Relaxed point defects in CsGaSi2Sb4Se12 (P-42c)

Each is one defect in a periodic cell, named by the atoms that it adds and removes. Nearby atoms may have rearranged, and its site needn't be the most stable one. Unless it was free, the lattice is the bulk crystal's, which may come from another functional.

One interstitial Sb atom (Cs4Ga4Sb17Se48Si8, charge +4, atomic moments summing to 0.6 μB), loosely relaxed in r2SCAN+rVV10:
81
Lattice="0 10.6888 -10.273 10.6888 0 -10.273 -10.6888 0 -10.273" pbc="T T T"
Se 1.336 9.257 -27.282
Sb 2.422 7.798 -25.338
Se 4.251 9.512 -24.672
Se -1.366 9.322 -24.539
Cs -0.26 5.48 -23.207
Si 5.302 8.137 -23.154
Se 3.802 6.694 -22.209
Se 0.928 9.006 -22.166
Se -4.201 9.409 -21.787
Se 6.352 9.429 -21.596
Se -0.911 1.754 -21.223
Sb -2.447 7.838 -20.695
Sb 2.7 8.313 -20.476
Sb -7.586 8.123 -20.243
Se 1.185 6.323 -19.611
Se -1.832 4.602 -19.476
Se 4.105 3.941 -19.329
Se 6.561 6.657 -19.202
Se -1.593 9.722 -19.215
Se 8.997 9.398 -19.073
Se 1.91 0.647 -18.927
Sb 0.198 2.741 -18.756
Se -4.223 7.149 -18.836
Si 2.72 5.4 -18.216
Cs 5.044 10.556 -18.015
Si -7.985 5.207 -17.83
Si -2.939 5.635 -17.737
Se -1.476 1.407 -17.086
Se 6.604 3.8 -17.067
Se 4.041 6.852 -17.082
Se -6.606 6.619 -16.674
Se 1.538 9.644 -16.728
Se -4.19 4.076 -16.631
Se 1.443 4.263 -16.614
Se 9.358 6.369 -16.625
Se -1.305 6.547 -16.463
Sb 7.661 8.2 -15.904
Sb 3.095 2.342 -15.764
Ga 0.019 0.012 -15.618
Sb -2.849 8.458 -15.509
Sb 8.262 2.947 -15.237
Sb 2.419 7.791 -15.215
Sb -2.363 3.083 -15.094
Se -4.166 1.283 -14.479
Se 4.317 9.359 -14.365
Se 6.424 1.292 -14.349
Se 1.229 1.521 -14.227
Se 3.865 4.055 -13.986
Se 6.858 6.59 -14.01
Se -3.924 6.723 -13.882
Se -1.085 9.111 -13.787
Se -6.888 3.909 -13.593
Si -5.17 2.54 -12.863
Si 5.325 2.671 -12.912
Si 5.413 7.964 -12.915
Cs 0.182 5.415 -12.746
Se -0.971 1.703 -11.869
Se -3.767 4.054 -11.929
Se 6.803 4.07 -11.851
Se 4.017 6.529 -11.809
Se 1.299 8.986 -11.61
Se -6.215 1.157 -11.362
Se 4.299 1.319 -11.394
Sb -8.023 2.964 -11.004
Sb -2.465 7.732 -10.617
Ga 0.001 0.024 -10.457
Sb 2.438 2.913 -10.462
Sb -2.732 2.392 -10.156
Ga 0.098 10.322 -10.059
Sb 7.419 2.486 -9.932
Se -1.192 4.281 -9.249
Se 1.436 6.295 -9.118
Se 1.626 1.003 -8.976
Se 4.086 3.691 -8.57
Si -2.683 5.274 -7.834
Cs -5.007 0.084 -7.735
Se -1.528 1.124 -6.504
Se 1.219 4.181 -6.144
Sb 2.717 2.289 -5.183
Ga -0.05 0.014 -4.964
Se 0.906 1.679 -3.492

One interstitial Sb atom (Cs4Ga4Sb17Se48Si8, charge +2, atomic moments summing to 0.6 μB), loosely relaxed in r2SCAN+rVV10:
81
Lattice="0 10.6888 -10.273 10.6888 0 -10.273 -10.6888 0 -10.273" pbc="T T T"
Ga 0.001 10.651 -30.746
Se 1.564 9.391 -27.164
Ga -0.095 10.387 -25.782
Sb 2.434 7.705 -25.422
Se 4.306 9.388 -24.684
Se -1.175 8.883 -24.281
Cs -0.057 5.344 -23.189
Se 1.15 9.153 -22.153
Se 3.913 6.68 -22.086
Se -4.246 9.366 -21.667
Se 6.452 9.427 -21.668
Sb 2.332 2.955 -20.825
Sb -2.381 7.779 -20.809
Sb 2.903 8.444 -20.445
Sb -7.746 8.22 -20.197
Se 1.308 6.561 -19.496
Se -1.349 4.252 -19.362
Se 4.089 3.982 -19.179
Se 6.648 6.724 -19.19
Se -1.542 9.604 -19.241
Se 1.626 1.167 -19.055
Se 9.082 9.513 -19.11
Se -4.046 6.837 -19
Si 2.88 5.607 -18.173
Cs -5.155 10.593 -18.033
Si -2.723 5.395 -17.857
Sb -0.201 2.846 -17.069
Se 4.216 7.095 -17.091
Se 6.586 3.798 -17.032
Se -6.594 6.682 -16.874
Se -4.133 3.936 -16.808
Se 1.606 9.662 -16.807
Se -2.005 0.812 -16.674
Se 9.339 6.305 -16.556
Se -1.25 6.43 -16.477
Se 1.784 4.688 -16.343
Sb 3.205 2.508 -15.758
Sb 7.698 8.137 -15.697
Sb -2.821 8.347 -15.597
Sb 8.269 2.908 -15.231
Sb 2.467 7.849 -15.236
Sb -2.554 2.895 -15.013
Se 0.926 1.788 -14.597
Se -4.49 1.251 -14.269
Se 6.394 1.301 -14.329
Se 4.304 9.41 -14.257
Se 6.747 6.52 -13.888
Se -3.844 6.643 -13.905
Se -1.009 9.033 -13.941
Se 3.902 4.034 -13.808
Se -6.922 4.077 -13.807
Si -5.307 8.057 -12.882
Si 5.376 2.624 -12.774
Si -5.466 2.66 -12.781
Cs 0.088 5.441 -12.8
Si 5.342 7.966 -12.823
Se -1.05 1.656 -11.88
Se -3.939 4.051 -11.811
Se 6.798 4.031 -11.671
Se 3.901 6.581 -11.723
Se 9.54 1.57 -11.595
Se 1.242 9.151 -11.6
Se 4.253 1.246 -11.356
Se -6.514 1.29 -11.274
Sb -2.355 7.794 -10.604
Sb 2.397 2.904 -10.525
Ga 0.011 0.023 -10.449
Sb -2.83 2.344 -10.164
Sb 7.725 2.292 -9.969
Se -1.249 4.204 -9.24
Se 1.311 6.334 -9.161
Se 1.55 1.095 -8.941
Se 4.067 3.786 -8.725
Si -2.687 5.264 -7.817
Cs 5.126 0.038 -7.713
Si 2.672 5.253 -7.675
Se -1.609 1.075 -6.536
Se 1.245 4.216 -6.231
Sb 2.853 2.378 -5.305
Ga -0.002 0.025 -5.072
Se 1.032 1.667 -3.658

Se in place of one Cs atom (Cs3Ga4Sb16Se49Si8, charge +1), loosely relaxed in r2SCAN+rVV10:
80
Lattice="0 10.6888 -10.273 10.6888 0 -10.273 -10.6888 0 -10.273" pbc="T T T"
Se 1.547 9.506 -27.201
Ga -0.038 10.645 -25.739
Sb 2.26 7.712 -25.596
Se -1.074 8.982 -24.32
Se 3.872 9.53 -24.099
Cs -0.005 5.305 -23.088
Si 5.36 8.008 -23.033
Se 3.942 6.572 -21.989
Se 1.3 9.088 -22.041
Se -4.274 9.366 -21.695
Se 6.424 9.367 -21.562
Sb 2.368 2.858 -20.859
Sb -2.37 7.786 -20.889
Sb -7.76 8.334 -20.389
Sb 2.926 8.263 -20.231
Se -1.246 4.238 -19.469
Se 1.225 6.454 -19.47
Se -1.491 9.577 -19.295
Se 1.575 1.068 -19.227
Se 3.973 3.878 -19.057
Se 9.098 9.522 -19.145
Se -3.971 6.831 -19.049
Se 6.61 6.78 -19.022
Si -2.604 5.348 -17.993
Si 2.58 5.333 -18.002
Si -7.961 5.424 -18.015
Se 6.564 3.775 -16.981
Se -4.039 3.925 -16.915
Se 4.026 6.747 -16.929
Se -6.56 6.893 -16.941
Se 1.644 9.583 -16.866
Se -1.648 1.096 -16.848
Se 1.201 4.285 -16.515
Se 9.349 6.279 -16.502
Se -1.236 6.386 -16.488
Sb 2.839 2.311 -15.934
Sb -2.851 8.376 -15.908
Sb 7.8 8.247 -15.697
Se -5.378 10.675 -15.433
Sb -2.39 2.883 -15.165
Sb 2.388 7.804 -15.18
Se 4.295 9.387 -14.359
Se -4.298 1.298 -14.346
Se 3.994 3.941 -14.156
Se 1.198 1.511 -14.111
Se -4.038 6.784 -14.13
Se -1.194 9.184 -14.108
Se 6.79 6.577 -13.976
Se 6.736 1.17 -13.902
Se -6.806 4.095 -13.938
Si -5.356 2.69 -12.871
Cs 0.033 5.344 -12.895
Si 5.359 7.986 -12.897
Si 5.295 2.705 -12.81
Se 3.875 6.598 -11.851
Se -1.05 1.671 -11.8
Se -3.867 4.08 -11.833
Se 6.795 4.074 -11.79
Se 1.091 9.045 -11.773
Se 9.489 1.588 -11.708
Se -6.394 1.302 -11.393
Se 4.259 1.35 -11.315
Sb 2.381 2.995 -10.5
Sb -2.373 7.715 -10.499
Ga 0.079 0.046 -10.424
Ga -0.031 10.635 -10.348
Sb -2.892 2.34 -10.121
Sb 7.777 2.407 -9.984
Se -1.303 4.25 -9.226
Se 1.318 6.447 -9.217
Se 1.607 1.156 -8.908
Se 4.095 3.919 -8.755
Si -2.717 5.26 -7.751
Cs 5.338 0.031 -7.621
Se -1.524 1.168 -6.697
Se 1.345 4.376 -6.245
Sb 2.903 2.435 -5.414
Ga 0.039 0.035 -5.208
Sb -2.256 2.952 -5.104
Se 1.072 1.688 -3.783

Se in place of one Cs atom (Cs3Ga4Sb16Se49Si8, charge +3), loosely relaxed in r2SCAN+rVV10:
80
Lattice="0 10.6888 -10.273 10.6888 0 -10.273 -10.6888 0 -10.273" pbc="T T T"
Se 1.873 9.584 -26.996
Se 4.448 10.639 -26.012
Ga 0.027 10.639 -25.654
Se -0.917 8.868 -24.347
Se 3.758 9.324 -24.115
Cs -0.094 5.207 -23.026
Se 3.913 6.755 -22.035
Se 1.081 9.088 -21.821
Se -4.258 9.349 -21.7
Se 6.534 9.455 -21.589
Sb 2.39 2.816 -20.75
Sb -2.361 7.832 -20.78
Sb -7.723 8.312 -20.428
Sb 2.888 8.344 -20.165
Se -1.295 4.205 -19.497
Se 1.274 6.438 -19.469
Se 1.674 0.929 -19.175
Se -4.076 6.759 -19.112
Se 9.161 9.46 -19.053
Se -1.799 9.757 -19.146
Se 6.593 6.787 -19.012
Se 3.905 3.794 -18.84
Si -2.675 5.319 -18.041
Si -7.89 5.383 -18.035
Si 2.559 5.378 -17.906
Cs 5.4 10.687 -17.853
Se 6.566 3.752 -17.082
Se -4.027 3.887 -16.886
Se -6.496 6.818 -16.912
Se 1.722 9.656 -16.858
Se -1.554 1.079 -16.786
Se 4.031 6.739 -16.832
Se -1.295 6.531 -16.666
Se 9.365 6.227 -16.481
Se 1.069 4.445 -16.418
Sb -2.906 8.464 -15.956
Sb 2.63 2.48 -15.724
Sb 7.85 8.193 -15.657
Sb 8.255 2.85 -15.325
Sb -8.403 7.459 -15.266
Sb -2.354 2.893 -15.139
Sb 2.395 7.882 -15.132
Se 6.39 0.965 -14.295
Se -4.273 1.349 -14.269
Se 4.357 9.384 -14.308
Se -1.189 9.248 -14.208
Se 4.065 3.958 -14.136
Se -3.952 6.806 -14.13
Se 1.071 1.558 -13.902
Se -6.819 4.159 -13.868
Se 6.872 6.527 -13.916
Si 5.271 2.484 -12.879
Cs -0.036 5.458 -12.853
Si 5.404 7.931 -12.882
Si -5.345 2.773 -12.826
Si -5.199 8.064 -12.757
Se 6.776 3.861 -11.891
Se 3.915 6.534 -11.855
Se -1.192 1.48 -11.771
Se -3.881 4.212 -11.819
Se 1.099 9.036 -11.778
Se 9.512 1.474 -11.681
Se 4.151 1.226 -11.374
Se -6.31 1.363 -11.314
Sb 2.391 2.986 -10.529
Sb -2.356 7.721 -10.45
Ga -0.013 10.581 -10.286
Ga -0.019 0.062 -10.196
Sb -2.925 2.481 -10.105
Sb 7.78 2.31 -10.006
Se -1.256 4.322 -9.258
Se 1.374 6.461 -9.174
Se 1.58 1.242 -8.845
Se 4.141 3.872 -8.81
Si -2.698 5.279 -7.766
Se -1.316 1.379 -6.734
Se 1.39 4.384 -6.255
Sb 2.962 2.467 -5.349
Ga 0.107 0.122 -5.216
Se 1.16 1.682 -3.71

Se in place of one Cs atom (Cs3Ga4Sb16Se49Si8, charge -1), loosely relaxed in r2SCAN+rVV10:
80
Lattice="0 10.6888 -10.273 10.6888 0 -10.273 -10.6888 0 -10.273" pbc="T T T"
Se 1.453 9.384 -27.245
Ga 0.023 10.642 -25.765
Sb 2.105 7.601 -25.579
Se 3.932 9.368 -24.487
Se -1.107 9.071 -24.299
Si -5.324 7.996 -23.087
Cs -0.08 5.316 -23.018
Se 3.875 6.548 -22.038
Se 1.244 9.055 -22.029
Se 6.339 9.373 -21.738
Se -4.297 9.378 -21.592
Sb 2.379 2.891 -20.803
Sb -2.393 7.814 -20.742
Sb 2.937 8.263 -20.274
Sb -7.794 8.291 -20.24
Se -1.213 4.264 -19.397
Se 1.261 6.462 -19.418
Se 1.629 1.065 -19.178
Se 8.985 9.605 -19.235
Se -1.544 9.676 -19.218
Se 4.028 3.925 -19.056
Se 6.583 6.832 -19.104
Se -3.944 6.85 -18.871
Si 2.631 5.347 -17.955
Si 7.965 5.371 -18.034
Si -2.523 5.355 -17.869
Se 6.606 3.892 -16.968
Se -4.017 3.917 -16.883
Se -6.738 6.726 -16.916
Se 4.038 6.818 -16.9
Se -1.611 1.099 -16.834
Se 1.542 9.599 -16.726
Se 9.364 6.438 -16.566
Se 1.33 4.214 -16.461
Se -1.162 6.316 -16.368
Se -5.455 9.825 -16.057
Sb 3.083 2.363 -15.76
Sb -2.9 8.462 -15.843
Sb 7.769 8.304 -15.667
Sb -2.371 2.876 -15.151
Sb 8.336 3.026 -15.198
Sb 2.382 7.802 -15.122
Se -4.288 1.285 -14.33
Se 4.289 9.384 -14.282
Se -4.045 6.721 -14.198
Se 1.284 1.475 -14.125
Se 6.568 1.485 -14.106
Se -6.82 4.076 -13.985
Se 3.87 4.078 -13.895
Se 6.828 6.619 -13.906
Se -1.28 9.167 -13.918
Si -5.359 2.708 -12.892
Cs 0.047 5.332 -12.862
Si -5.399 7.938 -12.888
Si 5.426 2.861 -12.747
Se -3.855 4.096 -11.866
Se -1.018 1.683 -11.767
Se 9.533 1.673 -11.674
Se 3.897 6.616 -11.738
Se 1.113 9.046 -11.674
Se 6.776 4.263 -11.553
Se -6.372 1.353 -11.369
Se 4.372 1.362 -11.362
Sb -2.432 7.795 -10.607
Sb 2.431 2.89 -10.535
Ga 0.072 0.009 -10.397
Sb -2.881 2.376 -10.115
Sb 7.799 2.458 -9.955
Se -1.328 4.304 -9.229
Se 1.281 6.329 -9.24
Se 1.663 1.063 -8.92
Se 4.056 3.842 -8.722
Cs 5.334 0.023 -7.686
Si 2.592 5.252 -7.706
Se -1.624 1.133 -6.489
Se 1.184 4.148 -6.275
Sb 2.847 2.337 -5.385
Ga -0.069 0.023 -5.01
Se 1.101 1.647 -3.652
Ga -0.022 0.021 -0.051

Se in place of one Cs atom (Cs3Ga4Sb16Se49Si8, charge -3), loosely relaxed in r2SCAN+rVV10:
80
Lattice="0 10.6888 -10.273 10.6888 0 -10.273 -10.6888 0 -10.273" pbc="T T T"
Se 1.556 9.601 -26.853
Ga -0.038 10.68 -25.396
Sb 2.465 7.761 -25.329
Se 4.406 9.319 -24.569
Se -1.165 9.032 -24.046
Cs 0.017 5.301 -23.112
Se 1.351 9.066 -22.035
Se 4.055 6.564 -21.92
Se -4.401 9.327 -21.685
Se 6.443 9.47 -21.613
Sb -2.489 7.714 -20.871
Sb 2.346 2.85 -20.678
Ga -0.013 10.599 -20.7
Ga -10.652 10.646 -20.528
Sb -7.577 8.444 -20.367
Sb 2.974 8.25 -20.251
Se -1.282 4.244 -19.42
Se 1.33 6.362 -19.431
Se -1.297 9.2 -19.203
Se 1.648 0.982 -19.079
Se 9.135 9.585 -19.095
Se -4.07 6.79 -18.987
Se 4.091 3.718 -18.919
Se 6.58 7.059 -18.883
Si 2.688 5.233 -17.978
Si -2.692 5.306 -17.959
Si -8.033 5.45 -18.036
Si 8.109 5.597 -17.989
Se 6.77 4.038 -16.972
Se -4.089 3.835 -16.907
Se 4.052 6.682 -16.858
Se -6.609 6.809 -16.881
Se 1.673 9.555 -16.891
Se -1.623 1.067 -16.625
Se 1.284 4.188 -16.489
Se -1.325 6.352 -16.462
Se 9.457 6.629 -16.442
Sb -2.936 8.279 -15.656
Sb 2.872 2.272 -15.631
Sb 7.791 8.387 -15.549
Ga 0.01 10.68 -15.535
Sb 2.342 7.751 -15.2
Sb -2.53 2.853 -15.022
Se -4.507 1.298 -14.363
Se 6.445 1.314 -14.389
Se 4.246 9.312 -14.353
Se -1.047 9.059 -14.084
Se 3.937 4.036 -13.979
Se -6.915 4.152 -13.969
Se 6.769 6.535 -14.021
Se 1.046 1.731 -13.851
Se -3.771 6.598 -13.795
Si 5.405 2.683 -12.89
Si 5.338 7.899 -12.905
Si -5.553 2.674 -12.829
Cs -0.076 5.376 -12.794
Si -5.239 8.008 -12.743
Se 6.869 4.07 -11.797
Se 3.838 6.576 -11.812
Se -6.798 1.196 -11.651
Se 9.62 1.593 -11.674
Se 1.161 9.079 -11.697
Se -1.414 1.395 -11.602
Se -4.081 3.843 -11.632
Se 4.313 1.347 -11.378
Sb 2.356 2.915 -10.585
Sb -2.354 7.733 -10.416
Sb 7.818 2.371 -10.043
Sb -3.086 2.14 -9.555
Se -1.293 4.964 -9.399
Se 1.393 6.665 -9.196
Se 1.587 1.081 -8.987
Se 4.006 3.927 -8.811
Se -4.724 0.536 -8.728
Cs 5.356 0.031 -7.698
Se -1.68 0.961 -6.658
Se 1.214 4.34 -6.37
Sb 2.837 2.494 -5.482
Sb -2.315 2.843 -5.031
Se 1.032 1.664 -3.869

Se in place of one Cs atom (Cs3Ga4Sb16Se49Si8, charge +2, atomic moments summing to 0.6 μB), relaxed in r2SCAN+rVV10:
80
Lattice="0 10.6888 -10.273 10.6888 0 -10.273 -10.6888 0 -10.273" pbc="T T T"
Se 1.42 9.367 -27.255
Ga -0.065 10.591 -25.765
Sb 2.244 7.659 -25.608
Se -1.083 8.941 -24.326
Se 3.83 9.546 -24.108
Cs -0.018 5.283 -23.066
Si 5.343 8.034 -23.022
Se 1.342 9.069 -22.055
Se 3.969 6.581 -21.947
Se -4.276 9.363 -21.718
Se 6.424 9.389 -21.563
Sb -2.383 7.785 -20.904
Sb 2.372 2.83 -20.823
Sb -7.756 8.33 -20.392
Sb 2.935 8.267 -20.199
Se 1.211 6.468 -19.452
Se -1.258 4.246 -19.446
Se -1.475 9.612 -19.359
Se 1.556 1.058 -19.171
Se 9.079 9.506 -19.103
Se 3.963 3.889 -19.037
Se 6.593 6.744 -19.03
Se -3.971 6.866 -19.04
Si 2.56 5.344 -17.981
Si -7.932 5.43 -18.025
Si -2.613 5.373 -17.982
Se 6.573 3.714 -17.04
Se -4.047 3.965 -16.884
Se 4.014 6.742 -16.911
Se -6.546 6.908 -16.947
Se 1.664 9.621 -16.862
Se -1.658 1.11 -16.826
Se 1.187 4.26 -16.503
Se 9.331 6.225 -16.512
Se -1.233 6.431 -16.496
Sb 2.875 2.329 -15.957
Sb -2.854 8.399 -15.889
Sb 7.788 8.201 -15.71
Se -5.383 10.663 -15.437
Sb 2.383 7.833 -15.175
Sb -2.399 2.905 -15.146
Se 4.307 9.394 -14.36
Se -4.308 1.329 -14.32
Se 4.041 3.933 -14.185
Se 1.308 1.363 -14.141
Se -4.077 6.805 -14.145
Se -1.191 9.216 -14.099
Se 6.779 6.553 -13.972
Se 6.758 1.153 -13.915
Se -6.836 4.117 -13.881
Cs 0.004 5.42 -12.895
Si 5.351 7.973 -12.904
Si -5.367 2.714 -12.842
Si 5.318 2.69 -12.81
Se -1.011 1.648 -11.922
Se 3.869 6.589 -11.855
Se -3.883 4.116 -11.805
Se 6.805 4.066 -11.786
Se 1.085 9.06 -11.757
Se 9.467 1.554 -11.667
Se -6.378 1.306 -11.365
Se 4.258 1.348 -11.323
Ga 0.114 0.062 -10.492
Sb 2.401 3.026 -10.509
Sb -2.391 7.721 -10.481
Ga -0.048 10.613 -10.304
Sb -2.813 2.347 -10.194
Sb 7.76 2.411 -9.957
Se -1.262 4.256 -9.253
Se 1.336 6.431 -9.227
Se 1.583 1.184 -8.939
Se 4.115 3.907 -8.746
Si -2.721 5.224 -7.785
Cs 5.345 0.056 -7.594
Se -1.489 1.179 -6.72
Se 1.364 4.421 -6.236
Sb 2.898 2.468 -5.379
Ga 0.05 0.059 -5.208
Sb -2.246 2.955 -5.13
Se 1.041 1.73 -3.771

Se in place of one Cs atom (Cs3Ga4Sb16Se49Si8, charge -2, atomic moments summing to 0.5 μB), loosely relaxed in r2SCAN+rVV10:
80
Lattice="0 10.6888 -10.273 10.6888 0 -10.273 -10.6888 0 -10.273" pbc="T T T"
Se 1.604 9.575 -27.212
Sb 1.9 7.509 -25.753
Ga 0.042 10.684 -25.785
Se 4.115 9.634 -24.445
Se -1.093 9.078 -24.35
Si 5.336 8.122 -23.2
Cs -0.033 5.365 -23.065
Si -5.317 8.018 -23.073
Se 3.909 6.67 -22.135
Se 1.176 9.073 -22.013
Se -4.262 9.399 -21.6
Se 6.424 9.4 -21.638
Sb 2.389 2.917 -20.835
Sb -2.391 7.799 -20.719
Ga 0.03 10.671 -20.615
Sb 2.934 8.286 -20.323
Sb -7.809 8.277 -20.183
Se -1.234 4.278 -19.436
Se 1.29 6.452 -19.438
Se 1.624 1.116 -19.195
Se -1.568 9.637 -19.156
Se 9.049 9.592 -19.173
Se 4.051 3.918 -19.073
Se 6.575 6.816 -19.083
Se -3.968 6.836 -18.881
Si 2.656 5.337 -17.969
Si 7.91 5.323 -18
Si -2.535 5.349 -17.878
Se -1.617 1.135 -16.857
Se -4.031 3.899 -16.911
Se 6.547 3.857 -16.916
Se -6.76 6.684 -16.889
Se 4.04 6.815 -16.888
Se 1.54 9.577 -16.729
Se 9.331 6.39 -16.561
Se 1.355 4.197 -16.48
Se -1.155 6.244 -16.378
Se -5.335 9.753 -16.169
Sb -2.883 8.504 -15.871
Sb 3.062 2.329 -15.691
Sb 7.769 8.299 -15.691
Sb -2.375 2.898 -15.167
Sb 8.285 2.99 -15.154
Sb 2.379 7.792 -15.11
Se -4.276 1.282 -14.329
Se 4.288 9.386 -14.284
Se -3.998 6.808 -14.157
Se 6.494 1.418 -14.126
Se 1.184 1.57 -14.082
Se -6.79 4.079 -14.004
Se 3.859 4.079 -13.874
Se 6.827 6.637 -13.898
Se -1.271 9.202 -13.92
Si -5.363 2.692 -12.896
Si 5.386 2.81 -12.75
Cs 0.016 5.297 -12.849
Se -3.89 4.085 -11.833
Se -1.09 1.634 -11.712
Se 9.547 1.656 -11.693
Se 3.924 6.635 -11.703
Se 1.132 9.038 -11.65
Se 6.752 4.225 -11.591
Se -6.394 1.335 -11.383
Se 4.337 1.327 -11.349
Sb 2.406 2.86 -10.531
Sb -2.401 7.782 -10.547
Sb -2.948 2.352 -10.08
Sb 7.806 2.447 -9.982
Se -1.372 4.254 -9.184
Se 1.272 6.303 -9.237
Se 1.655 1.028 -8.906
Se 4.054 3.818 -8.764
Cs 5.34 0.008 -7.721
Si 2.607 5.227 -7.708
Se -1.603 1.163 -6.487
Se 1.194 4.052 -6.335
Sb 2.886 2.313 -5.397
Ga -0.056 0.037 -5.014
Se 1.148 1.626 -3.652
Ga -0.01 0.019 -0.039

Se in place of one Ga atom (Cs4Ga3Sb16Se49Si8, charge +3), loosely relaxed in r2SCAN+rVV10:
80
Lattice="0 10.6888 -10.273 10.6888 0 -10.273 -10.6888 0 -10.273" pbc="T T T"
Se 1.777 9.679 -27.379
Ga -0.001 10.685 -26.035
Sb 2.314 7.902 -25.553
Se 4.189 9.458 -24.645
Se -1.058 9.158 -24.502
Si 5.208 8.021 -23.187
Cs -0.084 5.526 -23.15
Si -5.279 8.113 -23.07
Se 3.757 6.593 -22.162
Se 1.031 9.059 -22.007
Se 6.319 9.366 -21.705
Se -4.239 9.469 -21.585
Sb -2.374 7.861 -20.692
Ga 0.002 10.686 -20.561
Sb 2.829 8.274 -20.379
Se 1.307 1.205 -19.639
Sb -3.018 2.529 -19.596
Sb -7.66 8.154 -19.619
Se 9.388 9.466 -19.635
Se 1.246 6.377 -19.513
Se -1.332 4.433 -19.265
Se 3.948 3.746 -19.093
Se 6.732 6.933 -19.094
Se -1.612 9.679 -19.088
Se -4.068 6.987 -18.878
Si 2.635 5.314 -18.053
Cs 5.09 10.5 -17.935
Si -2.664 5.565 -17.786
Se -1.791 0.997 -17.105
Se 6.609 3.912 -17.02
Se 4.076 6.773 -17.026
Se -4.06 4.047 -16.786
Se -6.631 6.64 -16.79
Se 1.515 9.575 -16.654
Se 1.294 4.278 -16.517
Se 9.391 6.407 -16.519
Se -1.236 6.606 -16.362
Sb 2.961 2.472 -15.663
Sb 7.725 8.215 -15.666
Sb -2.825 8.46 -15.44
Sb -2.317 2.78 -15.279
Sb 8.217 2.962 -15.186
Sb 2.475 7.722 -15.184
Ga 0 10.686 -15.125
Se -4.192 1.228 -14.368
Se 6.338 1.311 -14.371
Se 4.355 9.372 -14.373
Se 1.051 1.528 -14.23
Se -6.71 4.029 -13.955
Se -3.981 6.658 -13.955
Se 6.844 6.623 -13.751
Se 3.848 4.063 -13.748
Se -1.004 9.024 -13.686
Si -5.21 2.667 -12.912
Cs 0.086 5.161 -12.873
Si 5.283 2.571 -12.797
Se -3.758 4.093 -11.886
Se -1.026 1.628 -11.73
Se 8.716 2.031 -11.669
Se 6.963 3.837 -11.69
Se 3.737 6.847 -11.694
Se 1.951 8.672 -11.666
Se -6.319 1.319 -11.431
Se 4.249 1.218 -11.308
Se 0.01 10.672 -10.978
Sb -8.194 3.026 -10.874
Sb -2.5 7.655 -10.871
Sb 2.378 2.822 -10.42
Sb -2.827 2.412 -10.105
Se -1.246 4.307 -9.235
Se 1.335 6.254 -9.003
Se 1.618 1.002 -8.818
Se 4.068 3.699 -8.606
Si -2.64 5.369 -7.778
Cs -5.095 0.179 -7.663
Si 2.664 5.124 -7.519
Se -1.517 1.105 -6.381
Se 1.234 4.079 -6.096
Sb 2.822 2.226 -5.167
Se 1.002 1.661 -3.412

Se in place of one Ga atom (Cs4Ga3Sb16Se49Si8, charge +1), relaxed in r2SCAN+rVV10:
80
Lattice="0 10.6888 -10.273 10.6888 0 -10.273 -10.6888 0 -10.273" pbc="T T T"
Se 1.66 9.618 -27.318
Ga 0 10.686 -25.915
Sb 2.323 7.835 -25.572
Se 4.217 9.427 -24.732
Se -1.101 9.072 -24.49
Cs -0.065 5.462 -23.147
Si -5.408 8.071 -23.049
Se 3.772 6.595 -22.253
Se 1.061 9.06 -22.079
Se 6.319 9.286 -21.725
Se -4.32 9.438 -21.59
Sb 2.552 3.101 -20.932
Sb -2.411 7.841 -20.798
Ga 0.002 10.685 -20.649
Sb 2.894 8.306 -20.467
Sb -2.965 2.494 -19.989
Sb -7.724 8.192 -19.989
Se 0.006 0.007 -19.828
Se 1.308 6.486 -19.457
Se -1.275 4.379 -19.395
Se 4.225 4.135 -19.188
Se 6.457 6.529 -19.199
Se -1.606 9.649 -19.189
Se 2.033 1.521 -19.048
Se -4.05 6.923 -18.972
Se 8.644 9.18 -19.038
Si 2.787 5.476 -18.034
Cs 5.161 10.607 -17.969
Si -2.641 5.477 -17.922
Se -1.656 1.07 -17.044
Se 6.554 3.714 -16.934
Se -4.05 4.003 -16.894
Se -6.643 6.683 -16.898
Se 4.133 6.964 -16.938
Se 1.547 9.598 -16.736
Se 1.454 4.393 -16.516
Se 9.229 6.286 -16.519
Se -1.208 6.51 -16.487
Sb 3.004 2.454 -15.715
Sb 7.683 8.23 -15.727
Sb -2.782 8.394 -15.594
Sb -2.325 2.852 -15.298
Sb 8.287 2.897 -15.154
Sb 2.403 7.784 -15.155
Ga -0.001 10.685 -15.236
Se -4.211 1.253 -14.457
Se 6.5 1.23 -14.217
Se 1.101 1.607 -14.208
Se 4.188 9.454 -14.221
Se -6.736 4.046 -14.058
Se -3.945 6.637 -14.054
Se 3.942 4.018 -13.814
Se 6.747 6.67 -13.819
Se -1.026 9.026 -13.823
Si -5.256 2.681 -13.001
Si -5.429 8 -13
Cs 0.061 5.228 -12.865
Si 5.41 2.616 -12.773
Se -3.773 4.087 -11.975
Se -1.057 1.624 -11.803
Se 6.935 3.99 -11.711
Se 3.752 6.701 -11.715
Se -6.321 1.398 -11.453
Se 4.323 1.249 -11.313
Se 9.617 1.401 -11.207
Se 1.077 9.293 -11.207
Sb -2.548 7.593 -10.643
Sb 2.409 2.841 -10.526
Sb -2.893 2.373 -10.193
Se -1.307 4.189 -9.177
Se 1.273 6.311 -9.127
Se 1.612 1.031 -8.916
Se 4.046 3.764 -8.702
Si -2.793 5.202 -7.762
Cs -5.164 0.074 -7.691
Si 2.637 5.21 -7.655
Se -1.555 1.077 -6.461
Se 1.208 4.173 -6.218
Sb 2.782 2.292 -5.323
Se 1.028 1.658 -3.552
